Relaxed structures from a DFT study of these cases:
- the reaction Al* + CH3COOH(g) → Al(CH3COO)* + H* (on O) at a top Al atom (originally bonded to 3 O) on bare α-Al2O3(0001)
- a top Al atom (originally bonded to 3 O) carrying 1 CH3COO (the surface has 1 H on its O atoms) on bare α-Al2O3(0001)

They can include metastable forms and reference structures, such as a clean host or a free molecule. Learned potentials proposed many of the starting structures, and made any amorphous part.

A slab (Al56C2H4O86), relaxed in r2SCAN+rVV10 with the first 35 atoms held:
148
Lattice="12.5758 0 0 -6.2879 10.891 0 0 0 27.5" pbc="T T F"
Al 0.001 0 6
Al 8.085 1.556 6
Al 3.594 3.112 6
Al -0.897 4.668 6
Al 7.187 6.224 6
Al 2.696 7.78 6
Al -1.796 9.335 6
O 11.002 0.59 6.137
O 1.299 1.069 6.137
O 3.871 1.453 6.137
O 6.511 2.146 6.137
O 9.383 2.625 6.137
O -0.621 3.009 6.137
O 2.019 3.702 6.137
O 4.892 4.181 6.137
O 7.464 4.565 6.137
O -2.472 5.258 6.137
O 0.401 5.737 6.137
O 2.972 6.121 6.137
O 5.612 6.814 6.137
O -4.091 7.293 6.137
O -1.519 7.677 6.137
O 1.121 8.369 6.137
O 3.994 8.848 6.137
O 6.565 9.233 6.137
O -3.37 9.925 6.137
O -0.498 10.404 6.137
O 2.074 10.789 6.137
Al 5.391 1.038 7.002
Al 0.899 2.594 7.002
Al 8.984 4.149 7.002
Al 4.492 5.705 7.002
Al 0.001 7.261 7.002
Al -4.491 8.817 7.002
Al 3.594 10.373 7.002
Al 2.695 0.522 7.284
Al 10.776 2.071 7.284
Al 6.291 3.63 7.288
Al 1.802 5.182 7.282
Al -2.702 6.742 7.28
Al 5.392 8.297 7.285
Al 0.904 9.86 7.285
O 4.273 0.072 8.276
O 6.791 0.558 8.279
O 9.592 0.92 8.275
O -0.212 1.624 8.281
O 2.298 2.127 8.283
O 5.102 2.491 8.282
O 7.869 3.171 8.277
O 10.38 3.665 8.27
O 0.607 4.069 8.297
O 3.377 4.731 8.28
O 5.889 5.23 8.274
O 8.701 5.603 8.275
O -1.102 6.282 8.278
O 1.402 6.786 8.291
O 4.209 7.156 8.277
O 6.978 7.843 8.275
O -3.067 8.34 8.295
O -0.295 8.71 8.287
O 2.469 9.379 8.297
O 4.993 9.893 8.283
O -4.774 10.269 8.283
Al 12.573 0.003 9.178
Al 8.089 1.554 9.182
Al 3.598 3.119 9.182
Al -0.933 4.649 9.161
Al 7.185 6.218 9.173
Al 2.723 7.762 9.195
Al -1.795 9.374 9.186
Al 0 7.26 9.493
Al 5.397 1.052 9.593
Al 0.908 2.599 9.592
Al 8.97 4.14 9.621
Al 4.506 5.698 9.594
Al -4.491 8.819 9.583
Al 3.588 10.372 9.595
O 9.204 2.504 10.447
O 7.453 4.783 10.446
O -2.268 5.157 10.442
O 8.367 0.097 10.483
O 11.177 0.479 10.479
O 1.12 0.975 10.477
O 3.877 1.662 10.478
O 6.689 2.036 10.478
O -0.605 3.236 10.462
O 2.193 3.603 10.488
O 4.712 4.083 10.484
O 2.997 6.327 10.476
O 5.792 6.703 10.477
O 8.303 7.199 10.454
O 1.226 8.216 10.541
O 3.797 8.743 10.483
O 6.579 9.439 10.474
O -3.177 9.795 10.483
O -0.69 10.313 10.467
O 0.203 5.747 10.592
O -1.44 7.816 10.555
Al -2.757 6.712 11.436
Al 2.702 0.522 11.48
Al 10.755 2.089 11.492
Al 6.325 3.632 11.495
Al 1.829 5.184 11.532
Al 5.41 8.287 11.478
Al 0.9 9.891 11.516
Al -0.923 4.608 11.749
Al 0.002 0.003 11.754
Al 8.098 1.595 11.771
Al 3.611 3.109 11.762
Al 7.209 6.191 11.763
Al 2.731 7.772 11.806
Al -1.788 9.344 11.799
Al 0.06 7.288 12.104
O 6.975 0.473 12.636
O 9.61 1.141 12.632
O -0.397 1.53 12.618
O 2.478 2.005 12.627
O 5.124 2.697 12.631
O 7.721 3.115 12.603
O 10.511 3.573 12.59
O 0.61 4.239 12.62
O 3.215 4.625 12.649
O 6.079 5.112 12.637
O 8.741 5.756 12.563
O -1.268 6.204 12.642
O 1.585 6.669 12.606
O 4.248 7.355 12.643
O 6.808 7.733 12.615
O -2.917 8.204 12.608
O -0.259 8.91 12.588
O 2.316 9.314 12.621
O 5.179 9.778 12.621
O -4.76 10.468 12.617
O -2.189 10.871 12.638
Al 5.4 1.046 12.816
Al 0.904 2.588 12.799
Al 4.51 5.696 12.808
Al -4.483 8.809 12.786
Al 3.609 10.38 12.788
Al 8.978 4.146 13.199
H -1.58 6.101 13.621
O 9.054 4.271 14.984
O -1.933 5.857 15.055
C -2.738 5.092 15.603
C -2.852 5.066 17.1
H 8.684 5.218 17.389
H 10.009 4.077 17.459
H -2.216 5.823 17.549

A slab (Al56C2H4O86), relaxed in r2SCAN+rVV10 with the first 35 atoms held:
148
Lattice="12.5758 0 0 -6.2879 10.891 0 0 0 27.5" pbc="T T F"
Al 0.001 0 6
Al 8.085 1.556 6
Al 3.594 3.112 6
Al -0.897 4.668 6
Al 7.187 6.224 6
Al 2.696 7.78 6
Al -1.796 9.335 6
O 11.002 0.59 6.137
O 1.299 1.069 6.137
O 3.871 1.453 6.137
O 6.511 2.146 6.137
O 9.383 2.625 6.137
O -0.621 3.009 6.137
O 2.019 3.702 6.137
O 4.892 4.181 6.137
O 7.464 4.565 6.137
O -2.472 5.258 6.137
O 0.401 5.737 6.137
O 2.972 6.121 6.137
O 5.612 6.814 6.137
O -4.091 7.293 6.137
O -1.519 7.677 6.137
O 1.121 8.369 6.137
O 3.994 8.848 6.137
O 6.565 9.233 6.137
O -3.37 9.925 6.137
O -0.498 10.404 6.137
O 2.074 10.789 6.137
Al 5.391 1.038 7.002
Al 0.899 2.594 7.002
Al 8.984 4.149 7.002
Al 4.492 5.705 7.002
Al 0.001 7.261 7.002
Al -4.491 8.817 7.002
Al 3.594 10.373 7.002
Al 2.688 0.518 7.285
Al 10.782 2.076 7.289
Al 6.296 3.636 7.272
Al 1.794 5.193 7.29
Al -2.693 6.74 7.281
Al 5.387 8.297 7.286
Al 0.903 9.845 7.286
O 4.274 0.059 8.294
O 6.792 0.56 8.276
O 9.607 0.922 8.271
O -0.206 1.621 8.296
O 2.32 2.11 8.314
O 5.084 2.479 8.274
O 7.865 3.148 8.274
O 10.394 3.67 8.288
O 0.615 4.04 8.306
O 3.367 4.74 8.275
O 5.884 5.222 8.259
O 8.707 5.602 8.25
O -1.106 6.294 8.285
O 1.395 6.79 8.282
O 4.196 7.159 8.28
O 6.975 7.851 8.26
O -3.091 8.344 8.273
O -0.294 8.734 8.302
O 2.482 9.392 8.285
O 4.999 9.893 8.291
O -4.78 10.277 8.286
Al 7.192 6.226 9.125
Al 0 0 9.195
Al 8.121 1.532 9.172
Al 3.588 3.157 9.164
Al -0.892 4.684 9.209
Al 2.689 7.774 9.195
Al -1.826 9.315 9.199
Al 5.388 1.032 9.472
Al 0.882 2.594 9.614
Al 9.014 4.137 9.597
Al 4.492 5.724 9.618
Al 0.005 7.26 9.6
Al -4.505 8.817 9.584
Al 3.608 10.356 9.599
O 4.693 4.038 10.429
O 7.481 4.783 10.352
O 5.81 6.732 10.408
O 8.307 7.203 10.445
O 8.382 0.09 10.467
O 11.173 0.477 10.5
O 1.121 0.982 10.511
O 6.603 1.992 10.487
O 9.181 2.493 10.452
O -0.632 3.214 10.533
O 2.209 3.58 10.506
O -2.278 5.151 10.458
O 0.219 5.65 10.51
O 2.969 6.322 10.479
O -1.512 7.902 10.487
O 1.295 8.252 10.495
O 3.813 8.736 10.499
O 6.577 9.44 10.495
O -3.211 9.802 10.484
O -0.687 10.395 10.546
O 4 1.612 10.631
Al 6.353 3.684 11.297
Al 10.726 2.106 11.54
Al 1.809 5.198 11.53
Al -2.719 6.708 11.475
Al 5.381 8.257 11.492
Al 0.942 9.821 11.52
Al 2.671 0.492 11.554
Al 7.182 6.217 11.669
Al 12.544 0.005 11.774
Al 8.096 1.542 11.774
Al 3.568 3.176 11.783
Al -0.977 4.646 11.825
Al 2.744 7.724 11.801
Al -1.828 9.29 11.815
Al 5.376 0.923 12.041
O 6.03 5.076 12.388
O 7.648 3.086 12.497
O 8.677 5.784 12.536
O 6.944 0.439 12.566
O 2.47 2.029 12.643
O 5.139 2.62 12.637
O -1.321 6.197 12.645
O 4.254 7.283 12.645
O 6.78 7.704 12.615
O -2.954 8.194 12.643
O -0.275 8.892 12.617
O 5.167 9.76 12.644
O -2.208 10.836 12.617
O 9.592 1.118 12.656
O -0.429 1.536 12.656
O 10.386 3.606 12.688
O 0.598 4.25 12.652
O 3.284 4.67 12.688
O 1.585 6.656 12.662
Al -4.523 8.803 12.748
O 2.319 9.263 12.651
O -4.804 10.468 12.659
Al 0.882 2.591 12.794
Al 0.004 7.235 12.756
Al 3.596 10.352 12.801
Al 8.777 4.194 13.172
Al 4.632 5.68 13.191
H 5.515 2.909 13.478
O 7.612 4.558 14.701
O 5.542 5.449 14.823
C 6.816 5.498 14.987
H 8.364 6.939 15.22
H 6.699 7.571 15.522
C 7.377 6.729 15.635
H 7.505 6.522 16.701

A slab (Al56C2H4O86), relaxed in r2SCAN+rVV10 with the first 35 atoms held:
148
Lattice="12.5758 0 0 -6.2879 10.891 0 0 0 27.5" pbc="T T F"
Al 0.001 0 6
Al 8.085 1.556 6
Al 3.594 3.112 6
Al -0.897 4.668 6
Al 7.187 6.224 6
Al 2.696 7.78 6
Al -1.796 9.335 6
O 11.002 0.59 6.137
O 1.299 1.069 6.137
O 3.871 1.453 6.137
O 6.511 2.146 6.137
O 9.383 2.625 6.137
O -0.621 3.009 6.137
O 2.019 3.702 6.137
O 4.892 4.181 6.137
O 7.464 4.565 6.137
O -2.472 5.258 6.137
O 0.401 5.737 6.137
O 2.972 6.121 6.137
O 5.612 6.814 6.137
O -4.091 7.293 6.137
O -1.519 7.677 6.137
O 1.121 8.369 6.137
O 3.994 8.848 6.137
O 6.565 9.233 6.137
O -3.37 9.925 6.137
O -0.498 10.404 6.137
O 2.074 10.789 6.137
Al 5.391 1.038 7.002
Al 0.899 2.594 7.002
Al 8.984 4.149 7.002
Al 4.492 5.705 7.002
Al 0.001 7.261 7.002
Al -4.491 8.817 7.002
Al 3.594 10.373 7.002
Al 2.686 0.513 7.289
Al 10.781 2.074 7.29
Al 6.299 3.636 7.278
Al 1.791 5.19 7.284
Al -2.694 6.741 7.28
Al 5.39 8.301 7.283
Al 0.903 9.85 7.285
O 4.286 0.072 8.291
O 6.796 0.579 8.291
O 9.605 0.93 8.279
O -0.198 1.609 8.303
O 2.323 2.101 8.317
O 5.09 2.494 8.294
O 7.861 3.149 8.29
O 10.391 3.659 8.28
O 0.621 4.034 8.292
O 3.371 4.733 8.284
O 5.878 5.224 8.263
O 8.699 5.589 8.251
O -1.099 6.291 8.271
O 1.405 6.791 8.283
O 4.192 7.155 8.277
O 6.956 7.845 8.257
O -3.089 8.345 8.26
O -0.289 8.74 8.295
O 2.475 9.402 8.277
O 4.988 9.897 8.282
O -4.781 10.275 8.287
Al 7.193 6.228 9.13
Al 8.13 1.541 9.203
Al 3.587 3.147 9.175
Al -0.892 4.667 9.181
Al 2.696 7.793 9.179
Al -1.83 9.323 9.181
Al 6.277 10.875 9.212
Al 5.399 1.051 9.483
Al 0.888 2.553 9.614
Al 8.994 4.146 9.611
Al 4.486 5.712 9.571
Al 0.008 7.263 9.582
Al -4.506 8.827 9.615
Al 3.604 10.376 9.601
O 7.435 4.774 10.381
O -2.259 5.148 10.417
O 8.286 7.184 10.376
O 8.383 0.111 10.48
O 11.17 0.478 10.508
O 9.166 2.516 10.488
O -0.613 3.195 10.512
O 2.205 3.553 10.488
O 4.696 4.073 10.496
O 0.225 5.642 10.481
O 2.985 6.305 10.496
O 5.757 6.692 10.454
O -1.496 7.907 10.452
O 1.297 8.261 10.483
O 3.8 8.747 10.473
O 6.548 9.451 10.461
O -3.18 9.814 10.456
O 1.136 0.945 10.554
O 4.006 1.618 10.638
O 6.602 2.025 10.565
O -0.668 10.424 10.556
Al 6.372 3.701 11.413
Al -2.722 6.735 11.397
Al 10.76 2.08 11.534
Al 1.769 5.184 11.49
Al 5.396 8.303 11.47
Al 0.935 9.867 11.522
Al 2.649 0.393 11.627
Al 7.181 6.242 11.683
Al 3.529 3.101 11.765
Al -0.959 4.648 11.777
Al 2.689 7.782 11.762
Al -1.842 9.29 11.797
Al 6.316 10.827 11.83
Al 8.105 1.615 11.853
Al 5.384 0.931 12.03
O 8.704 5.772 12.391
O 6.766 7.736 12.532
O 6.95 0.476 12.598
O 0.601 4.238 12.624
O 3.199 4.612 12.648
O 6.051 5.101 12.582
O -1.319 6.19 12.61
O 1.572 6.661 12.627
O 4.2 7.375 12.62
O -2.951 8.18 12.555
O -0.278 8.902 12.601
O 2.298 9.299 12.643
O 5.147 9.759 12.647
O -2.183 10.833 12.632
O 9.606 1.14 12.68
O -0.406 1.487 12.671
O 2.452 1.978 12.666
O 5.13 2.634 12.655
O 7.707 3.17 12.659
O 10.472 3.587 12.651
Al 4.481 5.724 12.656
Al -0.01 7.244 12.736
O -4.772 10.281 12.727
Al 0.871 2.578 12.794
Al 3.59 10.372 12.798
Al 8.958 4.289 13.203
Al -4.487 8.583 13.215
H 5.397 2.871 13.548
O 8.279 7.373 14.709
O 8.913 5.206 14.837
C -3.467 6.463 15.005
H -1.842 7.813 15.267
H -1.443 6.087 15.612
C -2.194 6.87 15.688
H -2.415 7.045 16.744

A slab (Al56C2H4O86), relaxed in r2SCAN+rVV10 with the first 35 atoms held:
148
Lattice="12.5758 0 0 -6.2879 10.891 0 0 0 27.5" pbc="T T F"
Al 0.001 0 6
Al 8.085 1.556 6
Al 3.594 3.112 6
Al -0.897 4.668 6
Al 7.187 6.224 6
Al 2.696 7.78 6
Al -1.796 9.335 6
O 11.002 0.59 6.137
O 1.299 1.069 6.137
O 3.871 1.453 6.137
O 6.511 2.146 6.137
O 9.383 2.625 6.137
O -0.621 3.009 6.137
O 2.019 3.702 6.137
O 4.892 4.181 6.137
O 7.464 4.565 6.137
O -2.472 5.258 6.137
O 0.401 5.737 6.137
O 2.972 6.121 6.137
O 5.612 6.814 6.137
O -4.091 7.293 6.137
O -1.519 7.677 6.137
O 1.121 8.369 6.137
O 3.994 8.848 6.137
O 6.565 9.233 6.137
O -3.37 9.925 6.137
O -0.498 10.404 6.137
O 2.074 10.789 6.137
Al 5.391 1.038 7.002
Al 0.899 2.594 7.002
Al 8.984 4.149 7.002
Al 4.492 5.705 7.002
Al 0.001 7.261 7.002
Al -4.491 8.817 7.002
Al 3.594 10.373 7.002
Al 2.7 0.524 7.288
Al 10.779 2.078 7.286
Al 6.284 3.627 7.28
Al 1.797 5.185 7.284
Al -2.692 6.736 7.283
Al 5.388 8.299 7.285
Al 0.901 9.855 7.278
O 4.262 0.048 8.296
O 6.788 0.546 8.258
O 9.601 0.922 8.262
O -0.223 1.624 8.289
O 2.285 2.118 8.275
O 5.085 2.485 8.265
O 7.869 3.188 8.266
O 10.384 3.684 8.282
O 0.602 4.049 8.289
O 3.369 4.732 8.275
O 5.888 5.227 8.274
O 8.693 5.619 8.29
O -1.112 6.288 8.279
O 1.408 6.782 8.281
O 4.209 7.158 8.282
O 6.986 7.841 8.296
O -3.083 8.349 8.306
O -0.273 8.709 8.27
O 2.495 9.388 8.275
O 5.02 9.891 8.301
O -4.778 10.268 8.299
Al 8.077 1.552 9.13
Al 0.007 0.027 9.203
Al 3.579 3.107 9.168
Al -0.903 4.676 9.186
Al 7.168 6.207 9.175
Al 2.704 7.781 9.182
Al -1.753 9.332 9.198
Al -4.474 8.825 9.529
Al 5.364 1.036 9.615
Al 0.881 2.601 9.598
Al 8.977 4.137 9.617
Al 4.478 5.706 9.583
Al 0.032 7.257 9.569
Al 3.602 10.365 9.578
O 8.376 0.08 10.444
O 6.687 2.034 10.379
O 9.212 2.491 10.411
O 4.69 4.091 10.446
O -1.465 7.897 10.448
O 11.181 0.456 10.496
O 1.096 0.989 10.494
O 3.833 1.666 10.456
O -0.645 3.228 10.501
O 2.164 3.599 10.482
O 7.482 4.821 10.482
O -2.318 5.169 10.485
O 0.193 5.655 10.491
O 2.974 6.331 10.477
O 5.788 6.697 10.471
O 1.3 8.258 10.477
O 3.824 8.751 10.49
O -0.71 10.29 10.469
O 8.332 7.22 10.553
O 6.657 9.394 10.558
O -3.24 9.788 10.592
Al -2.596 6.8 11.35
Al 6.262 3.602 11.42
Al 10.734 2.092 11.486
Al 1.765 5.181 11.477
Al 5.389 8.272 11.519
Al 0.885 9.863 11.469
Al 2.736 0.569 11.575
Al 8.054 1.542 11.655
Al 3.587 3.109 11.745
Al 0.013 0.034 11.807
Al -0.987 4.644 11.799
Al 7.156 6.176 11.777
Al 2.69 7.774 11.763
Al -1.774 9.421 11.864
Al -4.493 8.843 12.241
O 7.665 3.081 12.423
O 6.953 0.447 12.533
O 5.101 2.69 12.535
O 9.56 1.148 12.606
O -0.433 1.552 12.648
O 0.563 4.271 12.642
O 3.163 4.631 12.615
O 6.035 5.09 12.619
O -1.353 6.202 12.624
O 1.564 6.666 12.624
O 4.208 7.345 12.637
O 6.827 7.72 12.609
O -2.929 8.185 12.59
O -0.265 8.905 12.646
O 2.294 9.301 12.62
O 5.171 9.784 12.627
O -4.742 10.495 12.632
O 4.206 0.079 12.711
O 2.451 2.045 12.653
O 10.447 3.567 12.657
Al -0.015 7.241 12.736
Al 3.59 10.378 12.699
Al 0.871 2.618 12.784
Al 4.467 5.682 12.789
O 8.629 5.644 12.919
Al 5.531 1.165 13.184
Al 8.873 3.856 13.312
H 8.9 6.341 13.533
O 6.448 1.893 14.729
O 8.345 3.109 14.906
C 7.659 2.024 15.044
H 1.781 10.84 15.157
C 8.354 0.861 15.687
H 9.432 1.001 15.701
H 7.991 0.765 16.713
